Relaxed crystal structures

LaAuAl (Imm2), relaxed in PBEsol:
{"group": "Imm2", "cell": {"a": 4.606, "b": 7.632, "c": 7.764}, "sites": [["La", "2a", 0, 0, 0.54], ["La", "2b", 0, 0.5, 0.4582], ["Al", "4d", 0, 0.1857, 0.1652], ["Au", "4d", 0, 0.2853, 0.834]]}

YAgAl (Imm2), relaxed in r2SCAN:
{"group": "Imm2", "cell": {"a": 4.585, "b": 7.136, "c": 7.888}, "sites": [["Y", "2a", 0, 0, 0.54], ["Y", "2b", 0, 0.5, 0.4782], ["Al", "4d", 0, 0.1985, 0.1751], ["Ag", "4d", 0, 0.282, 0.8434]]}

LaAuAl (P-62m), relaxed in r2SCAN:
{"group": "P-62m", "cell": {"a": 7.568, "c": 4.245}, "sites": [["La", "3f", 0.4223, 0, 0], ["Au", "1a", 0, 0, 0], ["Au", "2d", "1/3", "2/3", 0.5], ["Al", "3g", 0.7753, 0, 0.5]]}

AcAuAl (Imm2), relaxed in r2SCAN:
{"group": "Imm2", "cell": {"a": 4.733, "b": 8.015, "c": 8.092}, "sites": [["Ac", "2a", 0, 0, 0.54], ["Ac", "2b", 0, 0.5, 0.4707], ["Al", "4d", 0, 0.1869, 0.1762], ["Au", "4d", 0, 0.2736, 0.8415]]}

LaAuAl (P63/mmc), relaxed in r2SCAN:
{"group": "P6_3/mmc", "cell": {"a": 4.641, "c": 15.499}, "sites": [["La", "2a", 0, 0, 0], ["La", "2b", 0, 0, 0.25], ["Al", "4f", "1/3", "2/3", 0.1374], ["Au", "4f", "1/3", "2/3", 0.6215]]}

LaAuAl (P-62m), relaxed in r2SCAN:
{"group": "P-62m", "cell": {"a": 7.995, "c": 7.767}, "sites": [["La", "3f", 0.6903, 0, 0], ["La", "3g", 0.6413, 0, 0.5], ["Al", "4h", "1/3", "2/3", 0.2011], ["Al", "2e", 0, 0, 0.3155], ["Au", "6i", 0.3323, 0, 0.2511]]}

LaAuAl (Cmc21), relaxed in r2SCAN:
{"group": "Cmc2_1", "cell": {"a": 7.739, "b": 9.225, "c": 8.027}, "sites": [["La", "4a", 0, 0.1449, 0.654], ["La", "4a", 0, 0.6067, 0.6796], ["Al", "8b", 0.1929, 0.1267, 0.0003], ["Au", "8b", 0.2403, 0.1246, 0.3326]]}

LaAuGa (Imm2), relaxed in r2SCAN:
{"group": "Imm2", "cell": {"a": 4.652, "b": 7.548, "c": 7.936}, "sites": [["La", "2a", 0, 0, 0.54], ["La", "2b", 0, 0.5, 0.4844], ["Ga", "4d", 0, 0.1902, 0.1816], ["Au", "4d", 0, 0.2738, 0.8482]]}

LaAuAl (Pnma), relaxed in PBEsol:
{"group": "Pnma", "cell": {"a": 7.743, "b": 4.648, "c": 7.398}, "sites": [["La", "4c", 0.0177, 0.25, 0.6776], ["Au", "4c", 0.3171, 0.25, 0.4047], ["Al", "4c", 0.169, 0.25, 0.0847]]}
